Relaxed point defects in Bi3Zn2Ta3O14 (R-3m)

Each is one defect in a periodic cell, named by the atoms that it adds and removes. Nearby atoms may have rearranged, and its site needn't be the most stable one. Unless it was free, the lattice is the bulk crystal's, which may come from another functional.

One interstitial Bi atom (Bi13O56Ta12Zn8, charge +3), loosely relaxed in r2SCAN:
89
Lattice="0 8.6464 5.8194 7.488 -4.3232 5.8194 7.488 4.3232 -5.8194" pbc="T T T"
O 7.494 4.295 -3.944
Bi 7.531 2.263 -2.98
Zn 11.158 2.206 -2.856
Bi 5.635 5.493 -2.8
O 5.447 3.155 -1.956
O 9.428 3.226 -2.035
O 7.333 6.775 -1.912
O 7.501 2.531 -0.274
O 5.945 5.146 -0.31
O 8.756 5.153 -0.257
Ta 11.238 0.069 -0.003
Zn 14.587 0.197 0.02
Zn 7.938 0.321 0.011
O 9.827 1.393 0.038
Ta 5.672 3.099 -0.027
Ta 9.37 3.364 0.014
Zn 3.867 5.757 -0.004
Ta 7.34 6.527 0.013
O 12.742 1.326 0.136
Ta 1.842 3.222 0.109
Ta 9.401 9.616 0.083
O 3.74 3.697 0.237
O 11.21 3.907 0.209
O 5.133 1.283 0.334
O 2.261 1.325 0.386
O 8.825 7.805 0.412
O 6.009 7.949 0.36
O 7.506 10.375 0.463
Bi 3.657 8.452 1.675
O 5.093 10.103 1.751
O 3.684 -0.263 1.912
O 7.679 -0.062 1.867
O 11.183 -0.1 1.888
O 9.116 3.275 1.905
O 13.173 3.314 1.937
O 1.495 3.441 1.927
O 5.832 3.42 1.916
O 3.854 6.057 1.879
O 11.317 6.446 1.861
O 7.358 6.144 1.957
O 9.561 9.876 2.005
Bi 7.849 -2.098 2.84
Bi 5.491 0.81 2.781
Bi 1.915 1.011 2.844
Zn 7.508 4.223 2.821
Bi 9.487 7.65 2.835
Zn 14.857 4.221 2.856
Zn 11.251 -1.807 2.992
Bi 4.043 4.192 2.979
Bi 11.342 4.33 3.043
Bi 9.306 1.207 3.064
Bi 1.434 7.125 3.223
Bi 5.99 7.257 3.224
O 9.049 5.285 3.749
O 13.267 5.259 3.827
O 11.214 8.859 3.769
O 9.543 -1.171 3.874
O 5.256 -1.136 3.868
O 3.858 1.87 3.94
O 7.544 2.476 3.912
O 5.888 5.18 3.931
O 3.665 9.183 3.896
O 11.291 2.139 4.034
O 7.605 8.506 3.992
O 1.268 5.187 4.066
O 11.176 5 5.387
O 2.334 7.214 5.449
O 5.067 7.257 5.431
O 9.785 7.394 5.383
O 12.737 7.429 5.386
O 7.469 -1.642 5.453
O 8.993 0.88 5.509
O 3.715 4.781 5.487
O 6.103 0.849 5.6
Ta 9.187 5.559 5.587
Ta 13.247 5.568 5.731
Ta 3.656 8.636 5.693
Ta 5.651 -1.039 5.765
Zn 4.068 1.751 5.822
Ta 7.575 2.238 5.818
Ta 5.548 5.393 5.966
O 7.407 6.044 6.107
O 6.084 3.528 6.189
O 8.897 3.643 6.173
O 9.668 5.798 7.6
O 7.476 1.827 7.769
O 5.247 5.569 7.796
Bi 5.49 3.388 8.679
O 7.491 4.218 9.816

One interstitial Bi atom (Bi13O56Ta12Zn8, charge +4, atomic moments summing to 0.9 μB), loosely relaxed in r2SCAN:
89
Lattice="0 8.6464 5.8194 7.488 -4.3232 5.8194 7.488 4.3232 -5.8194" pbc="T T T"
O 7.543 4.318 -3.941
Bi 7.577 2.245 -2.953
Zn 11.164 2.21 -2.858
Bi 5.626 5.505 -2.816
O 5.443 3.142 -1.961
O 9.447 3.217 -2.041
O 7.325 6.764 -1.916
O 7.507 2.545 -0.274
O 5.927 5.148 -0.296
O 8.74 5.15 -0.265
Ta 11.237 0.073 0.004
Zn 14.573 0.173 0.026
Zn 7.96 0.327 0.007
O 9.832 1.402 0.04
Ta 5.677 3.107 -0.046
Ta 9.384 3.38 0.005
Zn 3.856 5.746 -0.026
Ta 7.335 6.523 0.015
O 12.743 1.332 0.139
Ta 1.848 3.234 0.112
Ta 9.394 9.612 0.079
O 3.743 3.712 0.244
O 11.216 3.961 0.161
O 5.136 1.283 0.319
O 2.266 1.327 0.382
O 8.825 7.798 0.42
O 6.001 7.937 0.374
O 7.498 10.363 0.495
Bi 3.621 8.448 1.683
O 5.061 10.039 1.775
O 3.695 -0.257 1.909
O 11.175 -0.099 1.899
O 7.638 -0.048 1.863
O 9.148 3.278 1.905
O 13.156 3.315 1.929
O 1.513 3.422 1.944
O 5.826 3.385 1.927
O 3.782 6.141 1.873
O 11.317 6.461 1.856
O 7.364 6.133 1.961
O 9.575 9.862 2.003
Bi 5.553 0.822 2.714
Bi 1.886 1.015 2.793
Zn 7.517 4.219 2.82
Bi 9.49 7.627 2.808
Bi 7.83 -2.109 2.889
Zn 14.847 4.211 2.853
Bi 12.966 7.706 2.858
Zn 11.249 -1.809 2.992
Bi 4.071 4.149 3.015
Bi 11.333 4.326 3.026
Bi 9.318 1.207 3.057
Bi 1.414 7.122 3.232
Bi 6.008 7.266 3.236
O 5.289 -1.143 3.842
O 9.06 5.283 3.754
O 13.25 5.257 3.843
O 11.214 8.826 3.783
O 9.547 -1.19 3.879
O 3.942 2.097 3.922
O 7.551 2.471 3.909
O 5.886 5.157 3.926
O 3.659 9.124 3.875
O 11.287 2.141 4.016
O 7.612 8.527 3.986
O 1.217 5.187 4.085
O 7.473 -1.617 5.448
O 3.707 4.772 5.42
O 11.167 4.97 5.424
O 5.069 7.251 5.436
O 9.773 7.391 5.428
O 12.742 7.419 5.444
O 9.002 0.881 5.512
O 2.324 7.211 5.462
O 6.096 0.861 5.592
Ta 9.175 5.566 5.59
Ta 5.645 -1.029 5.743
Ta 13.245 5.552 5.737
Ta 3.655 8.625 5.701
Zn 4.151 1.82 5.814
Ta 7.581 2.239 5.82
Ta 5.543 5.387 5.959
O 7.394 6.032 6.111
O 6.069 3.514 6.191
O 8.894 3.641 6.186
O 9.666 5.755 7.621
O 7.468 1.806 7.765
O 5.209 5.545 7.784
O 7.483 4.248 9.82

One interstitial Bi atom (Bi13O56Ta12Zn8, charge +2, atomic moments summing to 0.8 μB), loosely relaxed in r2SCAN:
89
Lattice="0 8.6464 5.8194 7.488 -4.3232 5.8194 7.488 4.3232 -5.8194" pbc="T T T"
O 7.488 4.436 -3.974
Bi 7.523 2.279 -3
Zn 11.147 2.226 -2.873
Bi 5.644 5.498 -2.805
O 5.44 3.115 -1.967
O 9.429 3.237 -2.022
O 7.337 6.738 -1.937
O 5.902 5.157 -0.363
O 8.793 5.203 -0.312
O 7.498 2.635 -0.222
Ta 11.195 0.056 0.011
Zn 14.63 0.272 -0.019
Zn 7.932 0.455 0.024
Ta 5.641 3.112 -0.038
Ta 9.373 3.412 0.018
Zn 3.809 5.74 -0.033
Ta 7.326 6.528 0.028
O 12.7 1.32 0.134
O 9.842 1.431 0.061
Ta 1.82 3.189 0.081
Ta 9.395 9.62 0.057
O 3.709 3.679 0.178
O 11.21 3.947 0.249
O 5.163 1.27 0.322
O 6.013 7.97 0.326
O 2.256 1.309 0.353
O 8.767 7.832 0.431
O 7.519 10.403 0.388
O 5.169 10.146 1.742
O 7.675 -0.046 1.836
O 3.706 6.006 1.843
Bi 3.938 8.321 1.824
O 3.682 -0.239 1.91
O 11.142 -0.14 1.888
O 9.123 3.3 1.914
O 13.165 3.298 1.945
O 1.472 3.408 1.904
O 5.761 3.391 1.915
O 7.286 5.979 1.866
O 11.279 6.496 1.894
O 9.58 9.907 1.974
Bi 5.487 0.829 2.791
Zn 7.49 4.186 2.833
Bi 1.867 1.05 2.874
Zn 14.855 4.212 2.858
Bi 9.524 7.718 2.897
Bi 12.995 7.697 2.884
Zn 11.227 -1.859 2.977
Bi 4.013 4.186 3.02
Bi 9.302 1.178 3.058
Bi 11.298 4.33 3.059
Bi 1.484 7.127 3.144
Bi 6.272 7.206 3.434
O 9.041 5.261 3.794
O 13.279 5.278 3.798
O 11.192 8.875 3.765
O 9.514 -1.169 3.853
O 5.209 -1.127 3.881
O 7.505 2.441 3.897
O 3.703 9.199 3.915
O 3.88 1.898 3.968
O 11.248 2.163 4.023
O 5.833 5.062 3.965
O 1.338 5.173 4.012
O 7.711 8.913 3.968
O 11.21 4.974 5.402
O 2.358 7.208 5.414
O 9.767 7.381 5.365
O 12.712 7.445 5.354
O 7.441 -1.677 5.45
O 8.962 0.849 5.484
O 3.709 4.744 5.531
O 5.062 7.221 5.477
O 6.082 0.832 5.615
Ta 9.269 5.472 5.651
Ta 13.246 5.599 5.702
Ta 3.667 8.621 5.715
Ta 5.624 -1.062 5.769
Ta 7.556 2.206 5.808
Zn 4.095 1.792 5.859
Ta 5.56 5.353 5.984
O 7.428 5.966 6.134
O 6.054 3.473 6.239
O 8.868 3.591 6.158
O 9.688 5.767 7.623
O 7.492 1.8 7.765
O 5.253 5.554 7.815
Bi 7.858 6.527 8.589
O 7.515 4.229 9.783

O in place of one Zn atom (Bi12O57Ta12Zn7, charge +2), loosely relaxed in r2SCAN:
88
Lattice="0 8.6464 5.8194 7.488 -4.3232 5.8194 7.488 4.3232 -5.8194" pbc="T T T"
O 7.407 4.186 -4.017
Bi 7.557 2.206 -2.966
O 7.515 6.371 -1.896
O 5.546 3.051 -1.821
O 9.071 3.503 -1.833
O 9.915 1.425 -0.093
O 5.968 7.789 -0.079
Ta 5.635 3.21 0.048
Ta 1.931 3.275 -0.002
Zn 10.905 6.163 0.011
Zn 4.266 6.408 -0.004
Ta 7.478 6.464 0.039
Ta 3.718 -0.024 0.128
Ta 9.33 3.247 0.123
O 11.266 3.984 0.058
O 6.022 5.139 0.088
Ta 9.401 9.725 0.077
O 7.481 2.72 0.223
O 8.835 7.9 0.165
O 2.358 1.389 0.324
O 8.928 5.223 0.316
O 12.634 1.4 0.363
O 7.505 10.363 0.371
O 3.775 3.832 0.475
O 5.08 1.388 0.564
O 3.924 6.806 1.827
O 11.263 -0.319 1.871
O 13.49 3.352 1.887
O 1.53 3.523 1.898
O 11.102 6.52 1.876
O 5.416 9.664 1.908
O 3.585 -0.385 2.044
O 7.356 -0.141 2.005
O 9.653 3.08 2.032
O 7.234 6.859 2.014
O 9.662 10.062 1.957
O 5.752 3.307 2.298
Bi 13.143 1.207 2.693
Bi 1.801 1.068 2.774
Zn 3.8 10.762 2.842
Bi 5.534 0.855 2.915
O 7.007 3.608 2.949
Bi 5.519 7.739 2.91
Bi 9.543 0.975 2.997
Bi 3.588 4.29 3.045
Bi 11.109 4.387 2.997
Bi 9.225 7.473 3.017
Bi 7.537 -2.176 3.13
Bi 1.86 7.533 3.072
O 7.416 2.349 3.56
O 9.299 5.433 3.719
O 5.433 -1.378 3.835
O 13.56 5.386 3.806
O 5.413 5.831 3.832
O 11.417 8.824 3.787
O 9.775 -1.312 3.903
O 1.661 5.386 3.869
O 3.946 8.838 3.942
O 11.313 2.025 3.97
O 3.487 2.207 3.962
O 7.126 8.555 4.08
O 8.918 0.842 5.263
O 7.529 -1.587 5.373
O 6.158 0.823 5.377
O 11.274 4.991 5.377
O 2.299 7.361 5.424
O 9.765 7.39 5.444
O 12.745 7.344 5.535
O 3.736 4.827 5.556
Ta 7.555 2.204 5.743
O 8.92 3.566 5.708
Ta 5.644 5.411 5.732
Ta 13.16 5.374 5.655
Ta 5.616 -1.023 5.804
O 6.136 3.549 5.792
Ta 9.378 5.426 5.802
Zn 14.705 8.179 5.765
Ta 11.228 8.65 5.762
O 7.508 6.032 5.896
O 5.206 7.38 5.921
Zn 7.151 8.214 5.953
O 7.66 2 7.596
O 5.503 5.413 7.689
O 9.675 5.493 7.669
Zn 7.521 0.146 8.625
Bi 5.501 3.31 8.596
Zn 3.919 6.347 8.62
O 7.462 4.199 9.741

O in place of one Zn atom (Bi12O57Ta12Zn7, charge +4, atomic moments summing to 1.7 μB), loosely relaxed in r2SCAN:
88
Lattice="0 8.6464 5.8194 7.488 -4.3232 5.8194 7.488 4.3232 -5.8194" pbc="T T T"
O 7.52 4.125 -4.005
Bi 9.37 5.223 -3.016
O 9.366 3.124 -1.98
O 5.425 3.206 -1.865
O 7.276 6.728 -1.899
O 8.869 5.124 -0.115
Zn 10.787 6.222 -0.097
Ta 11.281 -0.012 0.037
O 9.823 1.297 -0.015
O 7.465 2.718 0.03
Ta 5.598 3.251 -0.038
Ta 7.459 6.483 -0.021
O 8.968 7.786 -0.025
Zn 8.128 -0.078 0.133
Ta 9.358 3.196 0.074
Ta 1.874 3.283 0.134
O 11.212 3.973 0.066
Zn 4.101 6.786 0.052
Ta 5.573 9.722 0.065
O 6.075 5.136 0.153
O 12.651 1.368 0.268
O 5.969 7.81 0.344
O 2.235 1.379 0.44
O 5.006 1.423 0.432
O 7.455 10.245 0.367
O 3.732 3.808 0.501
O 11.012 6.651 1.773
O 13.217 3.387 1.868
O 1.333 3.553 1.873
O 3.83 6.578 1.939
O 5.183 10.079 1.874
O 3.583 -0.331 1.995
O 11.25 -0.073 2.013
O 7.831 0.017 2.021
O 9.626 3.006 1.997
O 7.669 6.771 1.997
O 9.496 9.653 1.955
O 5.827 3.256 2.268
Bi 13.179 1.219 2.69
O 7.043 3.567 2.832
Bi 9.43 7.618 2.84
Zn 11.16 10.678 2.846
Bi 7.572 10.771 2.817
Zn 11.208 -2.127 2.921
Bi 5.386 0.784 2.932
Bi 11.272 4.336 2.993
Zn 14.854 4.363 2.954
Bi 3.719 4.505 2.963
Bi 5.793 7.503 3.03
Bi 13.087 7.585 3.031
Bi 7.682 -2.125 3.097
Bi 9.58 0.981 3.098
O 7.451 2.53 3.576
O 5.246 -1.359 3.816
O 3.71 1.958 3.843
O 1.572 5.393 3.784
O 5.595 5.512 3.774
O 9.461 5.726 3.846
O 11.104 8.656 3.823
O 9.674 -1.251 3.894
O 13.293 5.296 3.874
O 3.578 8.926 3.909
O 11.403 2.16 3.988
O 7.875 8.488 4.064
O 7.475 -1.574 5.34
O 6.116 0.81 5.252
O 8.873 0.878 5.289
O 3.703 4.92 5.391
O 12.686 7.335 5.406
O 11.203 4.68 5.505
O 2.195 7.349 5.643
O 5.137 7.381 5.62
Ta 5.583 -1.036 5.717
Ta 1.854 5.355 5.657
O 6.083 3.539 5.784
Ta 5.615 5.424 5.834
Ta 9.332 5.411 5.783
Zn 0.271 8.275 5.761
Ta 3.726 8.659 5.799
Ta 7.43 2.173 5.86
O 9.857 7.308 5.934
O 8.853 3.522 6.01
O 7.476 5.968 5.962
O 7.324 1.873 7.655
O 5.229 5.397 7.686
O 9.525 5.485 7.763
Bi 9.464 3.403 8.628
O 7.482 4.296 9.735

O in place of one Zn atom (Bi12O57Ta12Zn7, charge -2), loosely relaxed in r2SCAN:
88
Lattice="0 8.6464 5.8194 7.488 -4.3232 5.8194 7.488 4.3232 -5.8194" pbc="T T T"
O 7.504 4.372 -3.512
Bi 7.795 2.219 -2.953
Zn 3.766 2.165 -2.908
Zn 11.22 2.162 -2.9
Bi 9.159 5.668 -2.879
Zn 7.444 8.611 -2.88
O 9.604 2.99 -1.897
O 5.29 3.157 -1.93
O 7.543 6.817 -1.872
O 7.459 2.592 -0.342
O 5.969 5.149 -0.299
O 8.795 5.086 -0.33
Zn 7.72 0.418 0.001
Ta 5.608 3.135 -0.013
Ta 13.137 3.114 -0.013
Ta 1.889 3.309 0.024
Ta 9.406 3.305 0.018
Ta 7.392 6.449 0.044
Zn 4.175 6.63 0.01
Ta 9.403 9.596 0.001
Ta 5.656 9.785 0.024
O 5.113 1.312 0.343
O 9.674 1.287 0.3
O 5.973 7.767 0.33
O 7.491 10.205 0.32
O 2.279 1.349 0.361
O 12.528 1.342 0.384
O 3.739 3.752 0.395
O 11.206 3.78 0.367
O 8.849 7.79 0.387
O 3.785 -0.347 1.894
O 11.252 -0.318 1.933
O 7.525 0.101 1.87
O 1.462 3.316 1.912
O 9.026 3.305 1.933
O 5.903 3.447 1.91
O 13.329 3.443 1.918
O 3.881 6.425 1.877
O 11.199 6.468 1.894
O 9.633 10.006 1.882
O 7.527 6.164 1.97
O 5.336 9.801 1.952
Bi 7.852 -2.051 2.831
Bi 5.425 0.808 2.848
Bi 1.858 7.111 2.833
Bi 12.956 0.841 2.866
Bi 4.114 4.263 2.929
Zn 7.497 4.313 2.921
Bi 11.53 4.347 2.877
Bi 9.23 7.298 2.943
Bi 5.528 7.848 3.042
Bi 12.972 7.913 3.031
Bi 9.236 1.372 3.055
O 9.639 -1.311 3.928
O 5.233 -1.137 3.91
O 5.878 5.131 3.936
O 1.591 5.186 3.892
O 13.331 5.15 3.919
O 9.078 5.277 3.883
O 3.819 9 3.908
O 11.265 8.985 3.92
O 3.893 2.185 3.977
O 11.23 2.217 3.98
O 7.573 2.513 3.955
O 7.495 8.655 3.97
O 7.475 -1.518 5.449
O 2.332 7.219 5.384
O 9.726 7.288 5.389
O 8.883 0.835 5.462
O 3.757 4.74 5.515
O 11.225 4.732 5.522
O 12.467 7.21 5.525
O 5.102 7.282 5.455
O 5.969 0.837 5.557
Ta 9.404 5.277 5.818
Ta 3.545 8.628 5.802
Ta 11.077 8.6 5.843
Ta 7.37 2.125 5.864
Zn 4.152 2.33 5.86
Ta 5.654 5.497 5.853
O 5.99 3.463 6.167
O 8.84 3.497 6.25
O 7.488 5.905 6.182
O 9.68 5.801 7.652
O 7.602 1.749 7.754
O 5.285 5.516 7.761
O 7.811 4.399 9.152
O 6.834 4.589 10.268

O in place of one Zn atom (Bi12O57Ta12Zn7, charge -4), relaxed in r2SCAN:
88
Lattice="0 8.6464 5.8194 7.488 -4.3232 5.8194 7.488 4.3232 -5.8194" pbc="T T T"
O 7.508 4.277 -3.918
Bi 5.657 5.406 -2.943
Bi 9.348 5.351 -2.912
Bi 7.476 2.197 -2.742
O 5.81 3.43 -1.78
O 9.195 3.392 -1.782
O 7.457 6.216 -1.784
O 7.484 2.164 -0.115
Ta 3.754 0.078 -0.004
Zn 7.74 0.142 0.042
Ta 11.226 0.062 0.007
Ta 13.063 3.26 0.033
O 9.337 5.425 0.004
Ta 1.902 3.257 0.093
O 5.635 5.415 0.083
Zn 3.744 6.084 0.084
Zn 11.252 6.069 0.064
Ta 5.624 9.686 0.089
Ta 9.335 9.686 0.062
Zn 7.548 12.49 0.061
O 5.053 1.447 0.196
O 9.869 1.418 0.217
Ta 5.794 3.364 0.218
Ta 9.182 3.365 0.233
O 3.751 3.791 0.248
Ta 7.482 6.26 0.196
O 11.21 3.801 0.281
O 6.174 7.895 0.273
O 8.771 7.898 0.256
O 2.272 1.367 0.421
O 12.668 1.37 0.4
O 7.479 10.429 0.397
O 7.495 4.3 0.72
O 3.625 -0.377 1.904
O 11.294 -0.398 1.906
O 7.571 -0.151 1.905
O 1.437 3.408 1.947
O 13.481 3.403 1.942
O 11.371 6.439 1.941
O 9.667 10.041 1.932
O 3.642 6.445 1.972
O 5.318 10.054 1.964
O 5.508 3.168 2.126
O 9.473 3.174 2.137
O 7.489 6.576 2.129
Bi 9.348 7.533 2.945
Bi 5.611 1.067 2.97
Bi 9.396 1.071 3.019
Bi 11.239 4.308 3.039
Bi 5.65 7.501 2.984
Bi 7.566 -2.11 3.103
Bi 3.783 4.305 3.075
Bi 1.891 7.515 3.085
Bi 13.083 7.527 3.085
O 5.557 5.435 3.741
O 9.455 5.469 3.746
O 7.485 2.003 3.753
O 5.344 -1.298 3.905
O 9.582 -1.322 3.911
O 1.512 5.375 3.903
O 13.43 5.369 3.92
O 3.577 8.99 3.867
O 11.353 8.974 3.871
O 3.821 2.077 3.991
O 11.238 2.112 4.014
O 7.526 8.549 3.98
O 7.481 -1.478 5.381
O 2.248 7.358 5.393
O 12.686 7.351 5.407
O 5.935 0.881 5.525
O 9.039 0.892 5.54
O 3.696 4.849 5.479
O 5.13 7.371 5.46
O 9.752 7.416 5.475
O 11.249 4.878 5.561
Ta 7.479 2.198 5.727
Ta 9.332 5.442 5.737
O 6.109 3.564 5.791
O 8.836 3.579 5.769
Ta 5.627 5.435 5.767
O 7.471 5.985 5.771
O 7.46 1.967 7.632
O 5.424 5.551 7.64
O 9.463 5.595 7.646
Zn 7.466 0.186 8.646
Zn 3.875 6.434 8.632
Zn 11.083 6.421 8.621
O 7.501 4.288 9.87

O in place of one Zn atom (Bi12O57Ta12Zn7, charge +3, atomic moments summing to 0.9 μB), loosely relaxed in r2SCAN:
88
Lattice="0 8.6464 5.8194 7.488 -4.3232 5.8194 7.488 4.3232 -5.8194" pbc="T T T"
O 7.386 4.172 -4.033
O 5.452 3.031 -1.875
O 9.056 3.541 -1.865
O 7.565 6.541 -1.936
O 9.93 1.447 -0.221
O 5.953 7.788 -0.093
Ta 5.6 3.212 -0.037
O 11.261 4.002 0.009
O 6.04 5.13 -0.033
Zn 10.825 6.167 0
Zn 4.256 6.387 0
Ta 7.471 6.483 -0.011
Ta 3.724 -0.026 0.121
Ta 9.312 3.24 0.091
Ta 9.411 9.713 0.11
O 7.453 2.723 0.178
O 8.881 7.886 0.226
O 2.353 1.383 0.291
O 12.667 1.424 0.346
O 8.891 5.209 0.275
O 7.514 10.332 0.402
O 3.796 3.826 0.538
O 5.081 1.396 0.554
O 3.925 6.752 1.844
O 11.257 -0.168 1.877
O 13.45 3.404 1.891
O 1.581 3.572 1.901
O 11.072 6.453 1.876
O 5.414 9.641 1.919
O 7.28 -0.159 1.995
O 9.664 3.054 1.979
O 7.245 6.827 1.974
O 9.655 10.089 2.002
O 3.605 -0.369 2.053
O 5.853 3.389 2.301
Bi 13.115 1.193 2.643
Bi 1.77 1.08 2.755
Bi 7.605 10.849 2.836
Bi 5.462 0.789 2.917
O 7.02 3.606 2.946
Bi 5.538 7.708 2.894
Zn 3.838 10.744 2.861
Bi 7.361 -2.219 3.023
Bi 9.604 0.914 3.009
Bi 3.449 4.253 2.96
Bi 11.062 4.383 3.021
Bi 9.184 7.416 3.002
Bi 1.882 7.559 3.123
O 7.434 2.452 3.541
O 5.414 -1.362 3.829
O 9.248 5.404 3.765
O 13.545 5.449 3.823
O 11.497 8.774 3.772
O 9.944 -1.215 3.946
O 3.421 2.213 3.948
O 1.682 5.354 3.904
O 5.53 5.813 3.86
O 3.941 8.789 3.948
O 11.306 1.979 3.968
O 7.161 8.519 4.063
O 6.186 0.847 5.34
O 8.933 0.853 5.283
O 7.53 -1.557 5.382
O 11.271 4.987 5.386
O 2.281 7.363 5.44
O 9.799 7.389 5.487
O 3.767 4.874 5.683
Ta 5.653 5.414 5.718
Ta 13.146 5.383 5.682
O 12.725 7.331 5.679
Zn 14.675 8.182 5.748
Ta 11.239 8.671 5.707
Ta 9.381 -1.069 5.772
Ta 5.607 -0.974 5.826
Ta 7.598 2.191 5.811
O 6.169 3.549 5.822
O 8.929 3.573 5.802
Ta 9.393 5.444 5.862
O 5.203 7.373 5.932
Zn 7.138 8.236 5.938
O 7.531 6.048 6.012
O 7.661 1.927 7.632
O 5.576 5.454 7.74
O 9.741 5.506 7.72
Bi 5.522 3.243 8.498
Zn 3.912 6.318 8.625
Zn 7.494 0.075 8.693
O 7.415 4.145 9.715

O in place of one Zn atom (Bi12O57Ta12Zn7, charge +1, atomic moments summing to 0.9 μB), loosely relaxed in r2SCAN:
88
Lattice="0 8.6464 5.8194 7.488 -4.3232 5.8194 7.488 4.3232 -5.8194" pbc="T T T"
O 7.412 4.182 -4.016
Bi 7.597 2.2 -2.955
O 9.133 3.477 -1.865
O 7.44 6.401 -1.852
O 5.594 3.383 -1.835
O 9.84 1.409 -0.143
Ta 3.767 0.049 -0.019
Ta 1.864 3.237 0.006
Ta 5.642 3.31 0.017
O 11.284 3.899 0.019
Zn 11.032 6.034 0.027
Ta 5.605 9.731 0.041
Ta 9.354 3.258 0.126
Zn 3.94 6.076 0.065
Ta 7.501 6.476 0.089
Ta 9.383 9.765 0.082
O 7.471 2.806 0.219
O 5.972 5.232 0.2
O 8.974 5.223 0.221
O 8.836 7.931 0.201
O 12.674 1.396 0.285
O 6.077 7.892 0.282
O 2.329 1.411 0.378
O 5.068 1.48 0.401
O 7.497 10.399 0.403
O 3.767 3.876 0.548
O 11.219 -0.18 1.823
O 7.391 -0.201 1.91
O 13.464 3.444 1.877
O 1.509 3.596 1.91
O 11.275 6.282 1.884
O 3.572 6.388 1.883
O 5.299 10.144 1.887
O 3.635 -0.342 1.965
O 9.73 3.058 2
O 9.59 10.145 1.981
O 7.454 6.553 2.084
O 5.831 3.335 2.303
Bi 13.136 1.105 2.716
Bi 1.832 1.047 2.81
O 7.024 3.578 2.922
Bi 3.477 4.428 2.904
Bi 5.682 7.564 2.89
Bi 7.348 -2.182 2.955
Bi 5.39 0.799 2.96
Bi 9.569 0.899 2.983
Bi 9.27 7.403 2.986
Bi 13.068 7.492 2.963
Bi 11.206 4.343 3.067
Bi 1.943 7.675 3.09
O 7.458 2.451 3.541
O 9.364 5.358 3.746
O 11.417 8.949 3.739
O 5.41 -1.311 3.8
O 5.416 5.597 3.804
O 1.666 5.408 3.897
O 13.508 5.384 3.906
O 3.678 9.032 3.903
O 9.93 -1.166 3.975
O 3.589 1.909 3.97
O 11.321 1.857 4.016
O 7.455 8.497 4.009
O 6.133 0.834 5.29
O 8.898 0.862 5.317
O 7.524 -1.572 5.386
O 9.845 7.342 5.41
O 2.311 7.389 5.41
O 12.72 7.384 5.364
O 11.264 4.885 5.499
O 5.238 7.451 5.634
Ta 5.631 5.379 5.694
Ta 11.205 8.701 5.651
Ta 5.636 -1.054 5.836
Ta 7.516 2.16 5.824
O 6.131 3.538 5.751
O 8.876 3.537 5.829
O 3.733 4.912 5.767
Ta 9.356 5.388 5.773
O 7.506 6.031 5.809
Zn 14.732 8.19 5.775
Zn 7.29 8.231 5.868
O 7.5 1.941 7.646
O 5.605 5.572 7.669
O 9.568 5.579 7.66
Zn 3.886 6.373 8.565
Zn 11.168 6.489 8.606
Zn 7.477 0.126 8.717
O 7.443 4.176 9.752

O in place of one Zn atom (Bi12O57Ta12Zn7, charge -1, atomic moments summing to 0.9 μB), loosely relaxed in r2SCAN:
88
Lattice="0 8.6464 5.8194 7.488 -4.3232 5.8194 7.488 4.3232 -5.8194" pbc="T T T"
O 7.503 4.358 -3.473
Bi 7.784 2.224 -2.95
Bi 9.135 5.69 -2.898
Bi 5.532 5.147 -2.783
O 9.619 2.928 -1.908
O 5.293 3.102 -1.926
O 7.499 6.823 -1.912
O 6.034 5.086 -0.416
O 8.808 5.083 -0.382
O 7.486 2.558 -0.345
Zn 7.79 0.376 0.023
Ta 5.638 3.088 -0.002
Ta 1.914 3.328 0.011
Ta 9.43 3.313 -0.01
Ta 7.388 6.441 0.039
Zn 3.986 6.905 0.005
Ta 9.388 9.594 -0.027
Ta 5.649 9.757 0.025
Ta 11.119 -0.034 0.074
O 9.688 1.292 0.316
O 12.515 1.342 0.267
O 11.232 3.806 0.322
O 5.943 7.731 0.291
O 8.876 7.751 0.271
O 7.485 10.166 0.29
O 5.131 1.284 0.378
O 2.289 1.369 0.361
O 3.761 3.734 0.376
O 3.765 -0.35 1.923
O 7.56 0.034 1.895
O 9.056 3.342 1.905
O 1.439 3.35 1.88
O 5.93 3.501 1.882
O 13.335 3.478 1.87
O 7.535 6.179 1.941
O 3.726 6.498 1.857
O 11.334 6.597 1.893
O 9.599 9.917 1.885
O 11.257 -0.294 1.958
O 5.35 9.759 1.962
Bi 7.879 -1.985 2.814
Bi 11.528 4.352 2.789
Bi 1.818 7.17 2.775
Bi 5.407 0.776 2.889
Bi 4.105 4.29 2.889
Zn 7.523 4.346 2.895
Zn 14.929 4.305 2.934
Bi 12.928 7.836 2.927
Zn 3.769 10.806 2.909
Zn 11.196 10.753 2.91
Bi 9.287 1.416 3.048
Bi 9.234 7.379 3.033
Bi 5.503 7.839 3.071
O 1.61 5.247 3.85
O 9.638 -1.257 3.898
O 5.247 -1.197 3.875
O 3.899 2.22 3.941
O 7.615 2.576 3.946
O 5.869 5.143 3.925
O 13.286 5.17 3.9
O 9.088 5.311 3.885
O 11.246 8.853 3.893
O 3.83 9.003 3.938
O 11.219 2.297 3.955
O 7.487 8.619 3.989
O 7.496 -1.583 5.4
O 6.03 0.797 5.438
O 9.672 7.314 5.429
O 8.896 0.848 5.458
O 3.753 4.707 5.49
O 2.347 7.201 5.466
O 5.103 7.286 5.477
O 11.207 4.701 5.572
O 12.416 7.157 5.618
Ta 5.683 -1.216 5.774
Ta 7.362 2.119 5.817
Zn 4.04 2.52 5.819
Ta 9.385 5.305 5.81
Ta 5.642 5.502 5.836
Ta 3.535 8.628 5.834
O 5.985 3.458 6.16
O 8.844 3.501 6.243
O 7.476 5.884 6.182
O 7.57 1.775 7.728
O 5.227 5.476 7.737
O 9.66 5.76 7.686
O 7.827 4.487 9.654
O 6.944 4.216 10.628
